Relaxed structures from a DFT study of interstitial H in amorphous InGaZnO4 of low density (5.53 g/cm³)

They can include metastable forms and reference structures, such as a clean host or a free molecule. Learned potentials proposed many of the starting structures, and made any amorphous part.

A periodic cell (Ga24HIn24O96Zn24, charge +1), relaxed in r2SCAN:
169
Lattice="13.1425 0 0 0 13.1425 0 0 0 13.1425" pbc="T T T"
O 3.683 0.084 0.072
Zn 5.447 4.361 0.205
O 11.347 1.151 0.3
Zn 7.616 2.102 0.333
Zn 10.263 7.056 0.268
O 12.129 7.532 0.282
O 5.416 10.767 0.396
O 11.378 4.412 0.674
O 3.651 5.057 0.682
Ga 2.445 8.308 1.007
Ga 8.462 9.691 0.998
In 11.829 9.832 1.031
Ga 6.645 12.102 0.952
O 4.257 7.846 1.194
O 7.105 8.382 1.192
O 2.642 10.132 1.188
Zn 2.378 3.566 1.301
In 12.959 5.719 1.295
O 0.872 13.025 1.274
O 6.267 5.465 1.535
O 10.036 8.859 1.533
Ga 5.452 9.249 1.496
Ga 12.253 0.336 1.655
O 8.073 11.29 1.653
In 9.598 4.128 1.802
O 9.214 6.205 1.768
Zn 3.916 0.548 1.932
Ga 4.548 6.149 2.041
O 11.54 11.788 1.987
Ga 7.432 6.764 2.115
O 8.242 2.333 2.176
O 1.444 7.26 2.171
O 5.882 0.024 2.308
O 3.633 2.395 2.265
In 1.535 11.372 2.401
O 0.975 4.323 2.485
O 0.062 9.707 2.597
O 12.147 1.61 3.012
O 12.012 6.774 3.046
O 5.636 9.884 3.21
In 10.068 7.78 3.325
O 3.626 5.108 3.398
Ga 0.272 8.028 3.4
O 3.303 12.402 3.366
O 5.359 6.979 3.529
In 6.925 1.551 3.557
O 10.305 3.953 3.726
O 7.997 7.468 3.749
Ga 3.944 3.305 3.784
In 11.802 11.315 4.046
In 5.284 11.752 3.953
In 10.339 1.862 4.059
Ga 1.616 5.103 4.067
O 0.588 12.121 4.085
O 10.716 9.581 4.319
In 0.087 2.711 4.374
O 5.585 2.977 4.494
Zn 11.426 5.381 4.508
Zn 6.237 8.519 4.465
O 2.313 3.385 4.789
Ga 4.062 6.528 4.803
O 10.758 12.97 4.833
O 2.207 6.587 4.95
O 6.094 0.253 4.976
O 8.537 1.528 5.038
O 13.136 4.684 5.013
In 2.22 12.934 5.147
O 0.173 8.355 5.207
O 10.335 6.847 5.297
Zn 8.374 6.591 5.518
O 4.423 8.189 5.659
O 11.55 2.306 5.788
Zn 9.083 12.819 5.82
O 0.906 1.335 5.921
O 5.16 10.938 5.892
O 7.871 11.426 5.945
O 3.564 1.299 6.013
In 11.407 8.62 6.004
Zn 5.983 4.229 6.08
O 7.225 8.088 6.228
Ga 5.379 1.355 6.258
O 7.895 4.886 6.314
O 4.738 5.596 6.266
Zn 8.32 2.856 6.405
O 2.378 11.392 6.419
Ga 2.298 2.553 6.485
Zn 1.372 7.428 6.454
In 12.039 0.351 6.603
In 3.609 9.792 6.637
O 12.279 11.356 6.664
Zn 8.045 9.716 6.858
Ga 6.383 11.775 6.967
O 6.451 2.608 7.061
In 5.569 7.287 7.265
O 9.865 9.417 7.332
Zn 0.834 10.755 7.393
Zn 11.47 3.193 7.46
O 10.04 13.006 7.606
O 5.523 0.094 7.689
O 1.865 8.97 7.667
O 11.927 8.061 7.949
O 9.483 3.156 7.967
O 2.488 3.486 7.983
H 12.965 5.21 8.036
Zn 10.76 11.174 8.007
O 1.069 6.368 8.086
O 12.194 4.669 8.348
In 8.201 4.985 8.419
O 4.631 8.876 8.36
O 7.014 10.711 8.379
O 12.137 1.46 8.485
O 6.508 6.184 8.709
Ga 10.218 8.146 8.667
O 9.784 6.325 8.812
Zn 2.409 5.271 8.879
In 9.657 1.336 9.061
Ga 0.151 7.656 9.064
O 1.34 11.528 9.091
Ga 5.909 0.945 9.265
Zn 3.096 2.625 9.646
O 5.052 2.582 9.638
O 7.658 0.88 9.696
Ga 11.244 5.495 9.703
In 2.848 8.761 9.677
O 11.449 10.607 9.665
In 5.811 9.947 9.789
Ga 0.062 1.312 9.975
O 3.483 6.761 9.97
In 2.986 12.285 10.031
O 9.433 8.838 10.118
O 1.962 1.144 10.171
O 7.646 4.201 10.327
Zn 5.513 6.668 10.281
O 0.845 8.833 10.314
O 12.341 6.755 10.39
O 4.864 13.102 10.466
O 2.427 4.255 10.621
O 3.953 10.35 10.595
In 0.132 10.949 10.72
Ga 5.952 3.658 10.786
O 10.428 4.421 10.883
O 6.47 8.29 10.851
O 12.787 2.86 10.964
O 9.997 1.492 11.074
Ga 10.254 10.286 11.124
O 12.869 13.107 11.214
Ga 8.211 8.151 11.349
Zn 8.28 0.121 11.355
O 9.621 11.97 11.402
O 5.197 5.195 11.506
Ga 8.802 4.808 11.629
Ga 1.033 3.725 11.748
O 1.957 11.667 11.817
Zn 0.246 7.431 11.934
Zn 11.047 13.096 11.939
In 3.042 5.899 11.951
O 8.842 6.588 12.09
Zn 5.132 0.856 12.209
O 11.855 10.3 12.209
In 11.075 2.918 12.294
O 2.16 7.769 12.423
O 8.863 9.531 12.368
O 5.933 2.711 12.453
In 1.584 0.486 12.557
O 0.905 5.351 12.602
O 7.012 0.292 12.826
Zn 3.578 11.13 12.839
O 1.72 2.526 12.953
O 8.846 3.573 13

A periodic cell (Ga24HIn24O96Zn24, charge +1), relaxed in HSE06:
169
Lattice="13.1425 0 0 0 13.1425 0 0 0 13.1425" pbc="T T T"
O 3.674 0.098 0.102
Zn 5.435 4.389 0.172
O 11.355 1.162 0.31
Zn 7.591 2.114 0.331
Zn 10.242 7.053 0.268
O 12.11 7.493 0.289
O 5.404 10.775 0.413
O 11.369 4.383 0.68
O 3.646 5.081 0.656
Ga 2.427 8.311 1.025
Ga 8.454 9.685 0.991
In 11.798 9.869 1.05
Ga 6.638 12.108 0.965
O 4.242 7.869 1.21
O 7.095 8.39 1.203
O 2.62 10.135 1.227
Zn 2.376 3.578 1.282
In 12.94 5.706 1.28
O 0.859 13.011 1.283
O 6.258 5.484 1.509
Ga 5.447 9.257 1.509
O 10.031 8.876 1.552
O 8.071 11.287 1.628
Ga 12.251 0.354 1.669
In 9.586 4.119 1.793
O 9.198 6.191 1.757
Zn 3.916 0.563 1.961
Ga 4.548 6.163 2.02
O 11.535 11.81 2.013
Ga 7.427 6.766 2.109
O 8.197 2.367 2.166
O 1.432 7.273 2.191
O 5.883 0.026 2.323
O 3.623 2.411 2.258
In 1.516 11.372 2.423
O 0.984 4.354 2.459
O 0.041 9.71 2.579
O 12.168 1.607 3.046
O 11.987 6.777 3.032
O 5.648 9.913 3.21
In 10.067 7.793 3.325
O 3.629 5.125 3.374
Ga 0.238 8.034 3.384
O 3.297 12.407 3.387
O 5.371 6.981 3.509
In 6.933 1.565 3.562
O 10.298 3.938 3.709
O 8.011 7.464 3.736
Ga 3.952 3.329 3.76
Ga 1.621 5.111 4.044
In 5.281 11.769 3.96
In 10.372 1.874 4.1
In 11.793 11.33 4.061
O 0.595 12.08 4.117
O 10.741 9.583 4.331
In 0.106 2.706 4.401
O 5.596 3.003 4.446
Zn 6.241 8.524 4.446
Zn 11.424 5.373 4.474
O 2.328 3.392 4.776
Ga 4.069 6.537 4.781
O 10.776 12.979 4.859
O 6.102 0.269 4.968
O 8.557 1.541 5.028
O 13.14 4.678 4.975
O 2.222 6.566 4.96
O 0.156 8.329 5.195
In 2.223 12.924 5.162
O 10.339 6.848 5.283
Zn 8.383 6.593 5.508
O 4.437 8.199 5.625
O 11.577 2.31 5.813
Zn 9.093 12.838 5.837
O 0.932 1.34 5.908
O 5.163 10.956 5.891
O 3.58 1.295 6.013
Zn 6.001 4.231 6.031
In 11.405 8.591 6.002
O 7.882 11.443 5.962
O 4.769 5.61 6.228
O 7.239 8.095 6.213
Ga 5.389 1.34 6.269
O 7.909 4.891 6.322
Zn 8.322 2.861 6.407
Zn 1.368 7.422 6.444
O 2.416 11.404 6.44
Ga 2.327 2.557 6.466
In 12.045 0.36 6.629
In 3.627 9.786 6.613
O 12.303 11.396 6.701
Zn 8.063 9.722 6.851
O 6.449 2.616 7.027
Ga 6.39 11.766 6.974
In 5.592 7.278 7.223
O 9.88 9.417 7.329
Zn 0.865 10.777 7.406
Zn 11.475 3.165 7.515
O 1.891 8.975 7.632
O 10.046 13.026 7.631
O 5.556 0.094 7.696
O 9.474 3.141 7.982
O 2.503 3.483 7.967
H 12.949 5.219 8.044
O 11.923 8.072 7.954
Zn 10.786 11.177 8.018
O 1.059 6.378 8.093
O 12.174 4.689 8.349
O 4.64 8.827 8.316
In 8.192 4.997 8.417
O 7.002 10.691 8.375
O 12.184 1.454 8.486
O 6.505 6.189 8.686
Ga 10.216 8.151 8.666
O 9.773 6.332 8.815
Zn 2.392 5.262 8.874
In 9.611 1.335 9.073
Ga 0.133 7.645 9.074
O 1.331 11.532 9.12
Ga 5.899 0.919 9.291
Zn 3.095 2.622 9.635
O 5.06 2.565 9.634
In 2.837 8.751 9.617
O 7.647 0.844 9.724
Ga 11.227 5.502 9.71
In 5.796 9.894 9.745
O 11.444 10.641 9.7
Ga 0.077 1.294 9.99
O 3.462 6.771 9.983
O 9.439 8.846 10.116
In 2.979 12.27 10.051
O 1.968 1.135 10.174
O 7.642 4.205 10.315
Zn 5.498 6.662 10.257
O 0.854 8.828 10.291
O 12.319 6.762 10.394
O 3.94 10.339 10.48
O 4.839 13.103 10.481
O 2.414 4.253 10.614
In 0.138 10.939 10.734
Ga 5.95 3.652 10.774
O 6.48 8.281 10.83
O 10.428 4.411 10.88
O 12.787 2.838 10.977
O 10.01 1.472 11.064
Ga 10.265 10.278 11.148
O 12.886 13.094 11.235
Ga 8.218 8.139 11.33
Zn 8.281 0.078 11.376
O 5.181 5.185 11.471
O 9.626 11.942 11.506
Ga 8.802 4.794 11.62
Ga 1.034 3.707 11.745
O 1.974 11.666 11.836
In 3.009 5.907 11.941
Zn 0.223 7.436 11.946
Zn 11.06 13.101 11.95
O 8.84 6.574 12.064
Zn 5.121 0.857 12.22
O 11.879 10.258 12.222
In 11.072 2.91 12.291
O 5.925 2.721 12.443
O 8.889 9.48 12.378
O 2.127 7.757 12.454
In 1.581 0.477 12.575
O 0.898 5.327 12.598
O 6.998 0.291 12.834
O 1.722 2.509 12.944
Zn 3.558 11.169 12.925
O 8.85 3.563 12.986

A periodic cell (Ga24HIn24O96Zn24, charge -1), relaxed in r2SCAN:
169
Lattice="13.1425 0 0 0 13.1425 0 0 0 13.1425" pbc="T T T"
Zn 5.366 4.393 0.048
O 3.703 0.076 0.109
Zn 9.996 7.153 0.241
Zn 7.522 2.099 0.275
O 5.42 10.75 0.293
O 11.283 1.042 0.403
O 11.876 7.438 0.371
O 3.577 5.102 0.561
O 11.309 4.262 0.76
Ga 6.621 12.094 0.887
Ga 8.375 9.628 1.004
In 11.743 9.827 1.099
Zn 2.372 3.606 1.233
O 4.076 7.853 1.193
Ga 2.215 8.39 1.218
O 6.979 8.377 1.192
In 12.812 5.674 1.253
O 2.887 10.16 1.33
O 0.881 12.988 1.273
O 6.184 5.448 1.434
Ga 5.29 9.259 1.452
O 8.052 11.274 1.558
Ga 12.268 0.265 1.729
O 9.958 8.984 1.731
In 9.466 4.14 1.79
O 9.062 6.216 1.753
Zn 3.948 0.619 1.94
Ga 4.483 6.161 1.926
O 8.105 2.423 2.1
O 0.427 9.431 2.063
O 3.666 2.468 2.211
Ga 7.26 6.774 2.189
O 11.714 11.668 2.192
O 5.909 0.029 2.271
O 0.955 4.259 2.436
In 1.581 11.351 2.382
O 1.498 7.024 2.47
O 12.239 1.575 3.052
O 11.979 6.821 3.073
O 5.613 9.908 3.146
O 3.59 5.18 3.333
O 5.431 6.964 3.404
In 10.041 7.782 3.393
Ga 0.239 8.072 3.381
O 3.341 12.471 3.365
In 6.943 1.582 3.544
Ga 3.933 3.369 3.747
O 10.258 3.967 3.704
Ga 1.604 5.389 3.845
O 7.974 7.509 3.771
In 5.315 11.779 3.896
In 10.479 1.929 4.148
O 0.725 11.902 4.15
In 0.258 2.829 4.204
O 5.596 3.028 4.409
Zn 6.241 8.563 4.43
O 10.909 9.46 4.434
In 11.899 11.265 4.354
Zn 11.418 5.346 4.521
O 2.349 3.39 4.755
Ga 4.113 6.54 4.754
O 6.122 0.275 4.948
O 0.051 4.776 4.851
O 10.84 13.027 4.872
O 8.603 1.558 4.993
O 0.399 8.822 5.009
O 2.294 6.528 5.13
In 2.287 12.904 5.164
O 10.313 6.775 5.308
Zn 8.372 6.61 5.532
O 4.527 8.203 5.54
O 0.925 1.295 5.79
O 11.66 2.45 5.848
O 5.238 10.903 5.809
Zn 9.139 12.87 5.832
O 7.944 11.452 5.915
O 3.614 1.312 6.042
Zn 6.081 4.189 5.977
In 11.69 8.328 6.039
O 4.893 5.594 6.15
O 7.273 8.103 6.234
Ga 5.42 1.337 6.275
O 7.954 4.886 6.313
Ga 2.279 2.517 6.407
Zn 8.419 2.863 6.399
H 12.834 6.788 6.408
Zn 1.277 7.443 6.479
In 3.653 9.776 6.541
In 12.101 0.468 6.643
O 12.344 11.464 6.639
O 2.6 11.557 6.625
Zn 8.127 9.724 6.817
Ga 6.429 11.746 6.915
O 6.531 2.594 6.995
In 5.657 7.216 7.225
O 9.934 9.398 7.252
Zn 0.921 10.864 7.367
O 1.876 9.106 7.498
Zn 11.629 3.323 7.558
O 10.083 13.034 7.603
O 5.595 0.061 7.666
O 9.569 3.178 7.958
O 2.188 3.32 7.975
Zn 10.834 11.127 7.953
O 11.979 8.417 8.158
O 4.619 8.704 8.235
O 7.002 10.651 8.313
In 8.263 5.011 8.409
O 12.167 1.473 8.541
O 1.516 6.746 8.531
O 12.45 4.665 8.565
Ga 10.214 8.174 8.635
Zn 1.272 4.851 8.752
O 6.606 6.248 8.779
O 9.893 6.328 8.775
O 1.103 11.855 9.036
In 9.69 1.363 9.051
Ga 0.09 7.673 9.202
Ga 5.923 0.858 9.284
In 2.774 8.592 9.447
O 5.035 2.515 9.543
Zn 3.075 2.739 9.636
O 7.69 0.788 9.699
In 5.713 9.876 9.653
Ga 11.321 5.462 9.751
O 11.337 10.893 9.77
In 2.934 12.298 9.902
Ga 0.091 1.212 10.012
O 9.395 8.911 10.063
O 3.804 10.386 10.133
O 1.987 1.172 10.235
O 7.728 4.011 10.207
O 0.839 8.975 10.31
Zn 5.54 6.7 10.382
O 2.22 4.332 10.53
O 12.229 6.854 10.511
O 4.842 13.053 10.454
O 3.699 7.205 10.625
Ga 5.994 3.579 10.671
In 0.131 10.982 10.688
O 10.464 4.364 10.899
O 6.488 8.393 10.853
O 10.019 1.35 11.081
O 12.761 2.708 11.079
Ga 10.272 10.232 11.181
Zn 8.341 0.02 11.349
Ga 8.212 8.103 11.251
O 12.876 13.057 11.328
O 5.301 5.092 11.373
Ga 8.79 4.709 11.551
Ga 1.024 3.625 11.767
O 2.024 11.643 11.778
O 9.574 11.8 11.831
In 2.698 6.077 12.003
O 8.728 6.488 11.956
Zn 13.012 7.956 12.014
Zn 11.045 13.012 12.009
Zn 5.101 0.838 12.165
O 11.946 9.988 12.187
O 5.888 2.667 12.373
In 11.032 2.826 12.35
O 9.08 9.165 12.489
In 1.625 0.448 12.554
O 0.835 5.183 12.701
O 1.668 7.813 12.742
O 6.996 0.268 12.764
O 1.831 2.463 12.925
O 8.833 3.498 12.935
Zn 3.573 11.181 12.88

A periodic cell (Ga24HIn24O96Zn24, charge -1), relaxed in HSE06:
169
Lattice="13.1425 0 0 0 13.1425 0 0 0 13.1425" pbc="T T T"
Zn 5.367 4.418 0.024
O 3.692 0.077 0.129
Zn 9.992 7.131 0.219
Zn 7.505 2.105 0.279
O 11.864 7.316 0.327
O 5.411 10.755 0.332
O 11.291 1.054 0.392
O 3.585 5.129 0.544
O 11.297 4.191 0.766
Ga 6.619 12.097 0.912
Ga 8.386 9.623 0.993
In 11.683 9.992 1.122
Zn 2.366 3.627 1.208
In 12.768 5.619 1.203
O 4.114 7.868 1.195
Ga 2.266 8.367 1.218
O 7.001 8.376 1.198
O 0.842 12.961 1.267
O 6.186 5.456 1.431
O 2.831 10.149 1.359
Ga 5.331 9.258 1.472
O 8.062 11.269 1.534
Ga 12.259 0.324 1.75
O 9.062 6.186 1.721
O 9.979 9 1.717
In 9.459 4.117 1.782
Ga 4.498 6.167 1.927
Zn 3.943 0.628 1.961
O 8.076 2.44 2.103
O 0.305 9.516 2.09
O 3.644 2.48 2.197
Ga 7.289 6.759 2.166
O 11.626 11.769 2.236
O 5.906 0.027 2.289
O 0.96 4.341 2.393
In 1.545 11.348 2.396
O 1.543 7.139 2.523
O 12.256 1.626 3.075
O 11.977 6.848 3.05
O 5.643 9.93 3.154
O 3.576 5.194 3.321
O 5.429 6.961 3.41
In 10.058 7.82 3.388
Ga 0.199 8.131 3.356
O 3.33 12.468 3.377
In 6.944 1.596 3.555
Ga 3.919 3.386 3.724
O 10.253 3.969 3.693
O 8.001 7.492 3.741
Ga 1.591 5.471 3.792
In 5.299 11.788 3.912
O 0.702 11.919 4.146
In 10.504 1.959 4.19
In 0.278 2.854 4.239
O 5.587 3.046 4.368
Zn 6.248 8.551 4.416
O 10.903 9.49 4.448
In 11.885 11.292 4.375
Zn 11.424 5.368 4.476
O 2.354 3.34 4.745
O 0.065 4.807 4.8
Ga 4.11 6.55 4.757
O 6.124 0.285 4.94
O 10.855 13.058 4.903
O 8.616 1.575 4.989
O 0.375 8.817 5.012
O 2.303 6.514 5.141
In 2.272 12.896 5.164
O 10.322 6.798 5.284
Zn 8.388 6.603 5.51
O 4.532 8.213 5.532
O 0.933 1.285 5.799
O 5.224 10.922 5.819
Zn 9.143 12.885 5.843
O 11.695 2.469 5.865
Zn 6.079 4.189 5.941
O 7.952 11.46 5.934
In 11.69 8.329 6.036
O 3.618 1.273 6.068
O 4.911 5.608 6.138
O 7.282 8.1 6.208
Ga 5.42 1.312 6.287
O 7.956 4.89 6.324
Ga 2.299 2.493 6.404
Zn 8.403 2.867 6.41
H 12.812 6.782 6.412
Zn 1.272 7.443 6.467
In 3.658 9.765 6.544
O 2.585 11.521 6.577
In 12.111 0.477 6.655
O 12.35 11.487 6.654
Zn 8.143 9.718 6.809
Ga 6.435 11.725 6.925
O 6.512 2.597 6.965
In 5.677 7.216 7.202
O 9.942 9.393 7.269
Zn 0.931 10.859 7.376
O 1.89 9.094 7.501
Zn 11.622 3.293 7.611
O 10.085 13.041 7.623
O 5.631 0.052 7.675
O 9.558 3.153 7.972
O 2.213 3.323 7.956
Zn 10.849 11.129 7.969
O 11.988 8.415 8.15
O 4.619 8.667 8.224
O 6.987 10.619 8.31
In 8.262 5.027 8.408
O 12.201 1.456 8.539
O 1.507 6.746 8.544
O 12.454 4.654 8.59
Ga 10.233 8.169 8.643
Zn 1.281 4.845 8.743
O 6.615 6.263 8.762
O 9.898 6.322 8.771
In 9.646 1.348 9.059
O 1.125 11.832 9.056
Ga 0.09 7.681 9.209
Ga 5.917 0.831 9.303
In 2.771 8.573 9.434
O 5.05 2.493 9.549
Zn 3.082 2.727 9.617
In 5.701 9.838 9.632
O 7.68 0.757 9.723
Ga 11.325 5.467 9.759
O 11.36 10.862 9.786
In 2.934 12.28 9.936
Ga 0.105 1.192 10.016
O 9.41 8.898 10.069
O 3.802 10.374 10.069
O 1.994 1.158 10.235
O 7.735 4.012 10.19
O 0.848 8.969 10.322
Zn 5.53 6.697 10.366
O 2.226 4.311 10.524
O 12.214 6.873 10.502
O 4.829 13.043 10.468
O 3.682 7.195 10.627
Ga 6.008 3.563 10.665
In 0.143 10.966 10.694
O 6.49 8.393 10.843
O 10.472 4.371 10.909
O 10.018 1.338 11.069
O 12.762 2.68 11.081
Ga 8.211 8.097 11.24
Ga 10.284 10.216 11.188
O 5.328 5.082 11.347
O 12.892 13.034 11.327
Zn 8.342 13.138 11.378
Ga 8.791 4.699 11.544
Ga 1.033 3.593 11.749
O 2.035 11.637 11.796
O 9.598 11.786 11.832
O 8.712 6.478 11.93
In 2.676 6.07 11.992
Zn 13.002 7.956 12.044
Zn 11.059 13.017 12.004
Zn 5.095 0.831 12.179
O 11.944 9.983 12.222
In 11.026 2.813 12.331
O 5.882 2.668 12.369
O 9.076 9.151 12.483
In 1.618 0.432 12.57
O 0.845 5.147 12.684
O 6.99 0.261 12.781
O 1.666 7.788 12.767
O 1.816 2.44 12.926
O 8.824 3.491 12.924
Zn 3.56 11.189 12.946

A periodic cell (Ga24HIn24O96Zn24, charge -1), relaxed in r2SCAN:
169
Lattice="13.1425 0 0 0 13.1425 0 0 0 13.1425" pbc="T T T"
Zn 5.417 4.375 0.047
O 3.699 0.023 0.08
Zn 9.991 7.102 0.167
Zn 7.513 2.085 0.254
O 11.89 7.432 0.306
O 5.388 10.691 0.311
O 11.332 1.12 0.38
O 3.62 5.06 0.577
O 11.287 4.29 0.739
Ga 6.604 12.047 0.843
Ga 8.405 9.531 0.873
In 11.739 9.836 1.106
Zn 2.341 3.609 1.223
O 4.122 7.812 1.238
Ga 2.275 8.287 1.242
O 7.01 8.326 1.186
In 12.795 5.657 1.274
O 2.78 10.091 1.301
O 0.89 12.991 1.272
O 8.082 11.205 1.351
O 6.235 5.392 1.458
Ga 5.354 9.204 1.468
Ga 12.286 0.329 1.714
O 9.959 9.015 1.739
In 9.441 4.143 1.768
O 9.089 6.231 1.791
Zn 3.917 0.586 1.906
Ga 4.534 6.1 1.934
O 8.075 2.423 2.084
O 3.577 2.414 2.239
Ga 7.278 6.752 2.219
O 11.695 11.746 2.166
O 5.906 13.12 2.242
O 0.286 9.451 2.28
In 1.539 11.319 2.365
O 0.948 4.253 2.487
O 1.444 7.035 2.481
O 11.914 6.765 3.017
O 12.256 1.6 3.072
O 5.661 9.879 3.148
O 3.626 5.147 3.329
O 3.319 12.432 3.332
O 5.49 6.946 3.397
In 10.022 7.766 3.353
In 6.925 1.543 3.511
Ga 0.14 8.002 3.456
O 10.258 3.978 3.678
Ga 3.892 3.327 3.756
O 7.982 7.513 3.814
Ga 1.642 5.407 3.857
In 5.289 11.752 3.859
In 10.48 1.954 4.146
In 0.232 2.913 4.229
O 0.745 11.778 4.188
O 11.008 9.471 4.34
In 11.862 11.343 4.284
O 5.55 2.949 4.418
Zn 11.408 5.353 4.492
Zn 6.313 8.584 4.486
Ga 4.2 6.539 4.742
O 2.329 3.444 4.798
O 6.12 0.234 4.929
O 8.596 1.514 4.936
O 0.067 4.894 4.893
O 10.857 13.069 4.904
O 2.389 6.595 5.048
In 2.278 12.885 5.135
O 10.325 6.799 5.316
O 0.205 8.238 5.265
Zn 8.377 6.575 5.57
O 4.611 8.198 5.574
O 0.916 1.284 5.735
O 11.681 2.524 5.824
O 5.29 10.883 5.763
Zn 9.144 12.874 5.836
O 3.577 1.312 5.992
Zn 6.034 4.163 5.965
O 8.004 11.425 5.955
In 11.445 8.438 6.105
Ga 5.384 1.328 6.218
O 7.896 4.816 6.203
O 4.887 5.591 6.164
Zn 8.344 2.824 6.323
O 7.356 8.103 6.337
Ga 2.244 2.502 6.412
Zn 1.514 7.43 6.508
In 12.149 0.543 6.622
In 3.756 9.79 6.597
O 2.641 11.543 6.593
O 12.414 11.526 6.654
Ga 6.447 11.772 6.869
O 6.487 2.561 6.988
Zn 8.171 9.732 7.018
In 5.684 7.201 7.263
O 10.062 9.563 7.314
Zn 0.975 10.864 7.361
O 5.548 0.055 7.621
Zn 11.487 3.386 7.565
O 1.976 9.121 7.562
O 10.105 13.062 7.617
O 9.501 3.04 7.866
O 2.036 3.235 8.003
Zn 10.898 11.315 7.952
O 12.013 8.053 8.073
H 9.764 5.757 8.197
O 1.521 6.604 8.265
O 4.695 8.746 8.285
O 6.959 10.709 8.297
In 8.236 4.934 8.357
O 12.192 1.503 8.52
O 12.239 4.792 8.523
Zn 1.075 4.777 8.75
O 6.512 6.065 8.754
Ga 10.515 8.788 8.994
In 9.631 1.364 9.06
Ga 0.242 7.559 9.145
O 1.186 11.71 9.086
Ga 5.883 0.884 9.221
O 4.979 2.531 9.502
In 2.873 8.712 9.54
Zn 3.025 2.733 9.63
O 7.642 0.788 9.67
In 5.884 9.812 9.737
O 11.406 10.454 9.664
Ga 11.255 5.687 9.838
O 9.022 9.506 9.948
In 2.975 12.259 9.948
Ga 0.085 1.229 10.002
O 10.128 7.234 9.978
O 7.689 3.962 10.2
O 1.974 1.133 10.251
O 0.872 8.899 10.293
O 3.972 10.385 10.324
Zn 5.585 6.666 10.406
O 4.83 13.096 10.431
O 2.158 4.324 10.509
O 12.778 6.498 10.527
Ga 5.943 3.583 10.636
O 3.708 7.168 10.56
In 0.154 10.903 10.737
O 6.675 8.235 10.769
O 10.43 4.436 10.881
Ga 8.505 7.95 10.957
O 9.993 1.384 11.074
O 12.747 2.716 11.069
O 12.839 13.01 11.239
Zn 8.289 0.066 11.334
Ga 10.169 10.295 11.269
O 5.186 5.061 11.371
Ga 8.739 4.697 11.542
Ga 0.999 3.623 11.785
O 1.998 11.597 11.796
O 9.578 11.907 11.791
In 2.789 5.984 11.958
Zn 0.011 7.689 12.012
Zn 11.062 13.071 12.03
O 8.55 6.414 12.077
Zn 5.08 0.842 12.153
O 11.883 10.21 12.233
O 5.882 2.659 12.345
In 11.004 2.882 12.305
O 9.238 8.981 12.425
In 1.627 0.426 12.536
O 1.785 7.746 12.737
O 6.959 0.259 12.754
O 0.929 5.122 12.825
O 1.827 2.437 12.913
O 8.834 3.465 12.923
Zn 3.563 11.091 12.855
